Relaxed structures from a DFT study of benzotriazole adsorbed on hydroxylated monoclinic ZrO2(-111), with 4.5 bridging OH per nm²

They can include metastable forms and reference structures, such as a clean host or a free molecule. Learned potentials proposed many of the starting structures, and made any amorphous part.

A slab (C6H17N3O78Zr36), relaxed in r2SCAN+rVV10 with the first 45 atoms held:
140
Lattice="11.9703 0 0 -4.9808 11.1149 0 0 0 31" pbc="T T F"
H 0.136 2.003 5.001
H 6.455 5.707 5.001
H 0.808 9.414 5
H 7.439 2.711 5.131
H 1.79 6.416 5.131
H -3.862 10.115 5.135
O -0.314 2.757 5.399
O 6.005 6.461 5.4
O 0.357 10.167 5.4
O 7.946 3.331 5.665
O 2.297 7.037 5.664
O -3.355 10.739 5.665
O 10.665 0.424 6.316
O 5.014 4.129 6.315
O -0.636 7.834 6.316
O 4.149 0.677 6.63
O 8.146 0.699 6.563
Zr 9.684 2.355 6.648
O -1.501 4.382 6.631
O 2.496 4.404 6.561
Zr 4.033 6.059 6.648
O -3.155 8.109 6.562
O 4.819 8.087 6.63
Zr -1.617 9.764 6.647
Zr 3.741 2.632 7.046
Zr -1.91 6.337 7.046
Zr 4.411 10.042 7.046
Zr 6.226 0.108 7.101
Zr 0.575 3.813 7.1
Zr 6.894 7.518 7.101
O 1.75 2.014 7.175
O 8.07 5.719 7.178
O 2.42 9.424 7.178
Zr 0.501 0.4 7.405
Zr 6.821 4.106 7.405
Zr 1.17 7.811 7.405
O 5.89 2.14 7.743
O 0.24 5.845 7.743
O 6.559 9.55 7.743
O -0.659 2.231 8.026
O 5.661 5.936 8.027
O 0.011 9.641 8.027
O 8.57 3.07 8.241
O 2.919 6.775 8.241
O -2.731 10.48 8.24
O 3.796 3.016 8.978
O -1.863 6.699 8.996
O 4.473 10.426 8.989
O 6.683 0.185 9.307
O 1.023 3.907 9.311
O 7.357 7.596 9.331
O 0.24 0.31 9.544
O 6.57 4.026 9.543
O 0.91 7.725 9.544
Zr 5.562 2.029 9.837
Zr -0.096 5.737 9.848
Zr 6.23 9.443 9.858
O 4.252 0.464 10.031
O 4.921 7.88 10.024
O -1.407 4.165 10.057
Zr -0.271 2.333 10.158
Zr 6.04 6.041 10.177
Zr 0.387 9.743 10.168
Zr 8.616 3.541 10.285
Zr 2.969 7.269 10.257
Zr -2.679 10.959 10.253
O 9.749 1.726 10.439
O 4.087 5.448 10.402
O -1.569 9.127 10.4
Zr 8.425 0.157 10.573
Zr 2.775 3.878 10.567
Zr -2.878 7.56 10.605
O 1.8 1.874 10.848
O 8.097 5.55 10.928
O 2.455 9.291 10.883
O 7.294 1.987 11.082
O 1.65 5.71 11.108
O -4 9.4 11.119
O 4.56 2.949 11.404
O -1.104 6.605 11.453
O 5.215 10.311 11.458
O -0.193 2.809 12.179
O 6.08 6.509 12.209
O 0.427 10.161 12.189
O 3.33 7.373 12.395
O -2.304 11.066 12.387
O 8.942 3.609 12.507
O 8.116 0.057 12.68
O 2.453 3.752 12.66
O -3.223 7.449 12.708
Zr 1.564 1.769 13.002
Zr 2.179 9.184 13.028
Zr 7.818 5.463 13.07
O 0.251 0.189 13.227
Zr 4.575 3.255 13.35
Zr 2.137 5.798 13.322
O 0.938 7.586 13.331
Zr -3.557 9.495 13.327
Zr 7.714 2.009 13.36
Zr -1.067 6.962 13.399
Zr 5.256 10.727 13.403
O 6.595 3.848 13.462
O 5.706 1.427 13.587
Zr -1.228 3.575 13.759
O 0.193 5.191 13.795
O 4.176 5.233 13.776
Zr 4.963 7.271 13.795
O -1.479 8.912 13.812
Zr -0.691 10.95 13.768
O 6.489 8.94 13.87
O 9.777 1.615 13.97
O 3.31 1.782 14.142
O -2.342 5.433 14.12
O 3.994 9.2 14.105
O 0.508 2.542 14.684
O 6.689 6.325 14.778
O 1.095 10.061 14.756
O 3.039 6.865 15.034
O -2.678 10.564 15.016
H 1.643 10.731 15.188
H 7.202 6.936 15.316
H 1.852 0.211 15.399
H 0.892 3.044 15.411
H 2.585 7.615 15.434
O 7.596 1.817 15.469
H 6.708 2.01 15.786
N -1.547 3.557 16.142
H 8.654 2.434 16.293
N 9.455 2.95 16.83
N -0.68 4.123 16.929
C 9.686 3.128 18.151
C -1.097 3.886 18.207
H 8.103 2.132 19.259
C 9.013 2.716 19.304
C -0.541 4.262 19.435
H 0.369 4.846 19.477
C 9.577 3.093 20.505
C -1.206 3.854 20.571
H 9.097 2.796 21.43
H -0.812 4.119 21.544

A slab (C6H17N3O78Zr36), relaxed in r2SCAN+rVV10 with the first 45 atoms held:
140
Lattice="11.9703 0 0 -4.9808 11.1149 0 0 0 31" pbc="T T F"
H 0.136 2.003 5.001
H 6.455 5.707 5.001
H 0.808 9.414 5
H 7.439 2.711 5.131
H 1.79 6.416 5.131
H -3.862 10.115 5.135
O -0.314 2.757 5.399
O 6.005 6.461 5.4
O 0.357 10.167 5.4
O 7.946 3.331 5.665
O 2.297 7.037 5.664
O -3.355 10.739 5.665
O 10.665 0.424 6.316
O 5.014 4.129 6.315
O -0.636 7.834 6.316
O 4.149 0.677 6.63
O 8.146 0.699 6.563
Zr 9.684 2.355 6.648
O -1.501 4.382 6.631
O 2.496 4.404 6.561
Zr 4.033 6.059 6.648
O -3.155 8.109 6.562
O 4.819 8.087 6.63
Zr -1.617 9.764 6.647
Zr 3.741 2.632 7.046
Zr -1.91 6.337 7.046
Zr 4.411 10.042 7.046
Zr 6.226 0.108 7.101
Zr 0.575 3.813 7.1
Zr 6.894 7.518 7.101
O 1.75 2.014 7.175
O 8.07 5.719 7.178
O 2.42 9.424 7.178
Zr 0.501 0.4 7.405
Zr 6.821 4.106 7.405
Zr 1.17 7.811 7.405
O 5.89 2.14 7.743
O 0.24 5.845 7.743
O 6.559 9.55 7.743
O -0.659 2.231 8.026
O 5.661 5.936 8.027
O 0.011 9.641 8.027
O 8.57 3.07 8.241
O 2.919 6.775 8.241
O -2.731 10.48 8.24
O 3.798 3.007 8.99
O -1.853 6.72 8.987
O 4.465 10.427 8.99
O 6.692 0.199 9.325
O 1.036 3.898 9.314
O 7.351 7.606 9.321
O 0.242 0.317 9.544
O 6.563 4.017 9.546
O 0.911 7.724 9.546
Zr 5.565 2.027 9.844
Zr -0.088 5.736 9.844
Zr 6.219 9.448 9.862
O 4.248 0.465 10.011
O -1.406 4.171 10.005
O 4.912 7.871 10.015
Zr -0.28 2.337 10.159
Zr 6.036 6.046 10.167
Zr 0.39 9.753 10.17
Zr 8.622 3.562 10.257
Zr 2.967 7.257 10.261
Zr -2.68 10.964 10.26
O 9.744 1.735 10.425
O 4.089 5.426 10.413
O -1.556 9.135 10.418
Zr 8.446 0.149 10.604
Zr 2.775 3.861 10.586
Zr -2.878 7.571 10.581
O 1.781 1.872 10.883
O 8.093 5.584 10.882
O 2.446 9.282 10.888
O 7.308 1.997 11.125
O 1.648 5.692 11.11
O -3.994 9.408 11.107
O 4.552 2.886 11.446
O -1.114 6.58 11.443
O 5.204 10.291 11.454
O -0.203 2.869 12.174
O 6.085 6.52 12.196
O 0.438 10.245 12.196
O 8.977 3.689 12.403
O 3.335 7.347 12.392
O -2.303 11.073 12.394
O 8.086 0.042 12.716
O 2.448 3.749 12.692
O -3.206 7.461 12.687
Zr 1.532 1.772 13.022
Zr 7.836 5.501 13.026
Zr 2.19 9.181 13.021
O 0.263 0.185 13.235
Zr 7.762 2.086 13.297
O 6.599 3.884 13.315
Zr 2.12 5.785 13.325
O 0.932 7.581 13.264
Zr -3.552 9.499 13.323
Zr 4.603 3.257 13.386
Zr -1.057 6.972 13.379
Zr 5.264 10.673 13.453
O 9.831 1.564 13.713
Zr -1.325 3.574 13.732
O 4.188 5.213 13.8
Zr 4.965 7.247 13.788
O -1.465 8.927 13.797
O 6.504 8.883 13.806
Zr -0.686 10.945 13.787
O 5.846 1.487 13.871
O 0.189 5.194 13.86
O 3.324 1.762 14.121
O -2.333 5.47 14.124
O 3.976 9.14 14.101
O 0.367 2.559 14.764
O 6.71 6.293 14.773
O 1.055 9.969 14.768
O 2.991 6.829 15.036
O -2.669 10.546 15.024
O 8.688 3.071 15.109
H 0.882 3.193 15.276
H 7.2 6.956 15.274
H 1.569 10.621 15.258
H 1.834 0.157 15.441
H 2.539 7.587 15.423
H 8.229 3.808 15.53
H 9.526 1.737 15.946
N 5.522 11.022 15.874
N 10.014 1 16.49
N 6.148 10.263 16.716
C 10.35 0.964 17.798
C 6.09 10.876 17.936
H 9.571 2.749 18.764
C 10.124 1.825 18.875
C 6.615 10.493 19.174
H 7.172 9.571 19.279
C 10.65 1.431 20.087
C 11.375 0.227 20.237
H 10.507 2.063 20.955
H 6.784 11.088 21.215

A slab (C6H17N3O78Zr36), relaxed in r2SCAN+rVV10 with the first 45 atoms held:
140
Lattice="11.9703 0 0 -4.9808 11.1149 0 0 0 31" pbc="T T F"
H 0.136 2.003 5.001
H 6.455 5.707 5.001
H 0.808 9.414 5
H 7.439 2.711 5.131
H 1.79 6.416 5.131
H -3.862 10.115 5.135
O -0.314 2.757 5.399
O 6.005 6.461 5.4
O 0.357 10.167 5.4
O 7.946 3.331 5.665
O 2.297 7.037 5.664
O -3.355 10.739 5.665
O 10.665 0.424 6.316
O 5.014 4.129 6.315
O -0.636 7.834 6.316
O 4.149 0.677 6.63
O 8.146 0.699 6.563
Zr 9.684 2.355 6.648
O -1.501 4.382 6.631
O 2.496 4.404 6.561
Zr 4.033 6.059 6.648
O -3.155 8.109 6.562
O 4.819 8.087 6.63
Zr -1.617 9.764 6.647
Zr 3.741 2.632 7.046
Zr -1.91 6.337 7.046
Zr 4.411 10.042 7.046
Zr 6.226 0.108 7.101
Zr 0.575 3.813 7.1
Zr 6.894 7.518 7.101
O 1.75 2.014 7.175
O 8.07 5.719 7.178
O 2.42 9.424 7.178
Zr 0.501 0.4 7.405
Zr 6.821 4.106 7.405
Zr 1.17 7.811 7.405
O 5.89 2.14 7.743
O 0.24 5.845 7.743
O 6.559 9.55 7.743
O -0.659 2.231 8.026
O 5.661 5.936 8.027
O 0.011 9.641 8.027
O 8.57 3.07 8.241
O 2.919 6.775 8.241
O -2.731 10.48 8.24
O 3.796 3.013 8.987
O -1.855 6.715 8.989
O 4.468 10.422 8.99
O 6.687 0.196 9.318
O 1.032 3.9 9.314
O 7.356 7.605 9.322
O 0.243 0.315 9.545
O 6.562 4.02 9.545
O 0.91 7.724 9.547
Zr 5.559 2.031 9.843
Zr -0.089 5.735 9.844
Zr 6.231 9.441 9.848
O 4.246 0.465 10.008
O -1.407 4.167 10.014
O 4.917 7.875 10.017
Zr -0.284 2.339 10.162
Zr 6.036 6.045 10.174
Zr 0.389 9.748 10.17
Zr 8.618 3.556 10.262
Zr 2.967 7.264 10.267
Zr -2.678 10.966 10.26
O 9.742 1.728 10.424
O 4.09 5.432 10.416
O -1.559 9.133 10.417
Zr 8.427 0.155 10.588
Zr 2.773 3.869 10.583
Zr -2.876 7.565 10.588
O 1.776 1.878 10.881
O 8.094 5.574 10.891
O 2.449 9.286 10.886
O 7.3 1.996 11.112
O 1.65 5.697 11.108
O -3.996 9.406 11.117
O 4.542 2.893 11.438
O -1.119 6.573 11.443
O 5.222 10.304 11.444
O -0.216 2.85 12.19
O 6.085 6.526 12.201
O 0.442 10.244 12.185
O 8.98 3.653 12.416
O 3.343 7.358 12.396
O -2.304 11.079 12.388
O 8.099 0.053 12.689
O 2.445 3.76 12.687
O -3.213 7.449 12.691
Zr 1.538 1.782 13.016
Zr 7.837 5.49 13.034
Zr 2.182 9.191 13.037
O 0.928 7.573 13.226
O 0.284 0.187 13.287
Zr 7.753 2.071 13.313
O 6.592 3.883 13.296
Zr 2.118 5.799 13.332
Zr -3.524 9.497 13.32
Zr 4.596 3.269 13.378
Zr -1.056 6.957 13.38
Zr 5.282 10.667 13.388
O 5.828 1.496 13.827
O 9.857 1.528 13.788
Zr -1.334 3.54 13.762
O 4.182 5.225 13.809
Zr 4.966 7.254 13.797
O -1.474 8.913 13.775
O 6.518 8.899 13.84
Zr -0.664 10.96 13.787
O 0.195 5.189 13.874
O 3.32 1.777 14.121
O -2.332 5.445 14.125
O 3.998 9.175 14.089
O 1.021 9.964 14.715
O 0.397 2.573 14.78
O 6.709 6.283 14.773
O 3.001 6.872 15.033
O -2.585 10.569 15.02
O 8.615 3.035 15.118
H 0.905 3.253 15.236
H 7.193 6.936 15.291
H 1.971 0.24 15.381
H 1.514 10.442 15.408
H 8.13 3.763 15.526
H 2.583 7.617 15.485
H 8.924 1.459 16.096
N 8.96 0.495 16.465
H -0.118 0.829 16.452
N 2.831 10.92 16.634
C 5.042 10.818 16.769
C 6.427 11.004 16.76
N 3.094 9.718 17.039
C 4.451 9.594 17.143
C 7.185 9.913 17.149
H -3.706 9.996 17.154
C 5.234 8.498 17.51
C 6.602 8.682 17.512
H 4.775 7.555 17.783
H 7.252 7.866 17.808

A slab (C6H17N3O78Zr36), relaxed in r2SCAN+rVV10 with the first 45 atoms held:
140
Lattice="11.9703 0 0 -4.9808 11.1149 0 0 0 31" pbc="T T F"
H 0.136 2.003 5.001
H 6.455 5.707 5.001
H 0.808 9.414 5
H 7.439 2.711 5.131
H 1.79 6.416 5.131
H -3.862 10.115 5.135
O -0.314 2.757 5.399
O 6.005 6.461 5.4
O 0.357 10.167 5.4
O 7.946 3.331 5.665
O 2.297 7.037 5.664
O -3.355 10.739 5.665
O 10.665 0.424 6.316
O 5.014 4.129 6.315
O -0.636 7.834 6.316
O 4.149 0.677 6.63
O 8.146 0.699 6.563
Zr 9.684 2.355 6.648
O -1.501 4.382 6.631
O 2.496 4.404 6.561
Zr 4.033 6.059 6.648
O -3.155 8.109 6.562
O 4.819 8.087 6.63
Zr -1.617 9.764 6.647
Zr 3.741 2.632 7.046
Zr -1.91 6.337 7.046
Zr 4.411 10.042 7.046
Zr 6.226 0.108 7.101
Zr 0.575 3.813 7.1
Zr 6.894 7.518 7.101
O 1.75 2.014 7.175
O 8.07 5.719 7.178
O 2.42 9.424 7.178
Zr 0.501 0.4 7.405
Zr 6.821 4.106 7.405
Zr 1.17 7.811 7.405
O 5.89 2.14 7.743
O 0.24 5.845 7.743
O 6.559 9.55 7.743
O -0.659 2.231 8.026
O 5.661 5.936 8.027
O 0.011 9.641 8.027
O 8.57 3.07 8.241
O 2.919 6.775 8.241
O -2.731 10.48 8.24
O 3.796 3.017 8.99
O -1.852 6.712 8.99
O 4.467 10.425 8.987
O 6.682 0.197 9.321
O 1.042 3.904 9.325
O 7.356 7.604 9.314
O 0.242 0.314 9.546
O 6.562 4.022 9.545
O 0.913 7.722 9.546
Zr -0.085 5.732 9.844
Zr 6.232 9.441 9.844
Zr 5.551 2.038 9.862
O 4.243 0.461 10.015
O -1.401 4.17 10.011
O 4.914 7.876 10.005
Zr -0.279 2.343 10.17
Zr 6.04 6.042 10.16
Zr 0.386 9.751 10.167
Zr 8.621 3.554 10.26
Zr 2.971 7.267 10.256
Zr -2.683 10.962 10.261
O 9.746 1.725 10.418
O 4.093 5.44 10.425
O -1.562 9.131 10.413
Zr 8.423 0.162 10.581
Zr 2.796 3.854 10.604
Zr -2.875 7.566 10.586
O 1.777 1.872 10.888
O 8.101 5.577 10.883
O 2.443 9.29 10.881
O 7.307 1.998 11.107
O 1.658 5.702 11.125
O -4.002 9.398 11.111
O -1.098 6.592 11.445
O 5.206 10.285 11.443
O 4.536 2.881 11.455
O -0.231 2.834 12.195
O 6.119 6.575 12.174
O 0.435 10.225 12.196
O 8.998 3.664 12.394
O 3.327 7.395 12.403
O -2.315 11.053 12.392
O 8.095 0.051 12.687
O 2.435 3.746 12.716
O -3.202 7.454 12.692
Zr 1.52 1.772 13.022
Zr 7.852 5.477 13.022
Zr 2.186 9.207 13.026
O 6.584 3.889 13.235
O 0.263 0.171 13.265
Zr 7.75 2.089 13.324
Zr 2.112 5.791 13.296
O 0.949 7.589 13.316
Zr -3.53 9.491 13.325
Zr -1.047 6.962 13.386
Zr 5.263 10.677 13.379
Zr 4.594 3.263 13.454
O 4.18 5.27 13.706
Zr 4.995 7.28 13.73
O 5.834 1.472 13.806
O 9.836 1.516 13.794
Zr -1.355 3.537 13.787
O -1.462 8.919 13.8
Zr -0.685 10.952 13.787
O 0.195 5.192 13.87
O 6.509 8.898 13.86
O 3.307 1.732 14.105
O -2.326 5.468 14.121
O 3.988 9.175 14.125
O 0.385 2.559 14.769
O 6.687 6.264 14.763
O 1.06 9.998 14.773
O 8.642 3.135 15.023
O -2.659 10.534 15.036
O 3.038 6.774 15.108
H 0.899 3.209 15.26
H 7.202 6.895 15.278
H 1.551 10.661 15.272
H 1.87 0.177 15.423
H 8.162 3.856 15.446
H 2.577 7.508 15.532
N 4.915 3.653 15.866
H 3.895 5.459 15.948
N 4.444 4.755 16.479
N 5.666 2.969 16.668
C 4.931 4.81 17.738
C 5.719 3.648 17.854
H 4.192 6.619 18.689
C 4.796 5.726 18.783
C 6.407 3.362 19.037
H 7.015 2.472 19.124
C 5.483 5.428 19.942
C 6.275 4.266 20.07
H 5.417 6.108 20.783
H 6.791 4.089 21.005

A slab (C6H17N3O78Zr36), relaxed in r2SCAN+rVV10 with the first 45 atoms held:
140
Lattice="11.9703 0 0 -4.9808 11.1149 0 0 0 31" pbc="T T F"
H 0.136 2.003 5.001
H 6.455 5.707 5.001
H 0.808 9.414 5
H 7.439 2.711 5.131
H 1.79 6.416 5.131
H -3.862 10.115 5.135
O -0.314 2.757 5.399
O 6.005 6.461 5.4
O 0.357 10.167 5.4
O 7.946 3.331 5.665
O 2.297 7.037 5.664
O -3.355 10.739 5.665
O 10.665 0.424 6.316
O 5.014 4.129 6.315
O -0.636 7.834 6.316
O 4.149 0.677 6.63
O 8.146 0.699 6.563
Zr 9.684 2.355 6.648
O -1.501 4.382 6.631
O 2.496 4.404 6.561
Zr 4.033 6.059 6.648
O -3.155 8.109 6.562
O 4.819 8.087 6.63
Zr -1.617 9.764 6.647
Zr 3.741 2.632 7.046
Zr -1.91 6.337 7.046
Zr 4.411 10.042 7.046
Zr 6.226 0.108 7.101
Zr 0.575 3.813 7.1
Zr 6.894 7.518 7.101
O 1.75 2.014 7.175
O 8.07 5.719 7.178
O 2.42 9.424 7.178
Zr 0.501 0.4 7.405
Zr 6.821 4.106 7.405
Zr 1.17 7.811 7.405
O 5.89 2.14 7.743
O 0.24 5.845 7.743
O 6.559 9.55 7.743
O -0.659 2.231 8.026
O 5.661 5.936 8.027
O 0.011 9.641 8.027
O 8.57 3.07 8.241
O 2.919 6.775 8.241
O -2.731 10.48 8.24
O 3.796 3.021 8.989
O -1.855 6.703 8.992
O 4.473 10.43 8.983
O 6.678 0.2 9.314
O 1.038 3.904 9.326
O 7.358 7.597 9.318
O 0.24 0.314 9.545
O 6.568 4.024 9.546
O 0.907 7.719 9.544
Zr -0.083 5.734 9.846
Zr 6.232 9.437 9.848
Zr 5.54 2.044 9.86
O 4.242 0.46 10.013
O -1.402 4.168 10.035
O 4.914 7.878 10
Zr -0.27 2.338 10.162
Zr 6.04 6.042 10.171
Zr 0.383 9.751 10.162
Zr 8.626 3.554 10.269
Zr 2.97 7.268 10.252
Zr -2.683 10.958 10.258
O 9.746 1.731 10.432
O 4.095 5.442 10.419
O -1.564 9.127 10.409
Zr 8.422 0.155 10.558
Zr 2.801 3.857 10.612
Zr -2.877 7.563 10.589
O 1.792 1.869 10.873
O 8.105 5.565 10.903
O 2.436 9.293 10.863
O 7.306 1.998 11.097
O 1.662 5.701 11.124
O -4.007 9.398 11.107
O -1.102 6.592 11.446
O 5.2 10.293 11.441
O 4.542 2.885 11.46
O -0.202 2.82 12.184
O 6.116 6.58 12.182
O 0.43 10.224 12.192
O 3.328 7.415 12.382
O -2.321 11.043 12.387
O 8.982 3.656 12.482
O 8.078 0.045 12.655
O 2.439 3.744 12.722
O -3.209 7.466 12.691
Zr 1.546 1.757 13.009
Zr 7.828 5.486 13.038
Zr 2.178 9.2 13.015
O 0.244 0.184 13.24
O 6.588 3.873 13.243
Zr 7.718 2.044 13.269
Zr 2.135 5.808 13.306
O 0.938 7.587 13.29
Zr -3.556 9.493 13.328
Zr -1.061 6.98 13.384
Zr 5.246 10.715 13.376
Zr 4.581 3.274 13.477
O 4.185 5.29 13.662
Zr 4.968 7.305 13.75
O 5.827 1.455 13.822
O 9.757 1.56 13.828
Zr -1.253 3.592 13.764
O -1.473 8.924 13.811
Zr -0.691 10.941 13.785
O 0.195 5.196 13.864
O 6.487 8.921 13.86
O 3.314 1.716 14.097
O -2.334 5.481 14.102
O 3.976 9.215 14.114
O 0.437 2.543 14.743
O 6.632 6.251 14.78
O 1.055 9.98 14.766
O 3.054 6.842 15.032
O -2.693 10.54 15.028
H 0.966 3.092 15.33
H 1.56 10.618 15.281
H 1.834 0.178 15.423
H 7.145 6.795 15.386
H 2.605 7.587 15.449
N 8.19 2.844 15.498
N 9.412 3.329 15.737
O 4.9 3.682 15.719
H 5.036 4.641 15.711
H 5.761 3.309 16.081
N 7.359 3.053 16.501
C 9.37 3.905 16.959
H -0.629 4.752 17.311
C 8.061 3.718 17.454
C -1.63 4.596 17.696
C 7.685 4.2 18.715
C -2.016 5.074 18.929
H 6.683 4.051 19.098
C 8.647 4.876 19.433
H -1.302 5.619 19.536
H 8.402 5.272 20.41
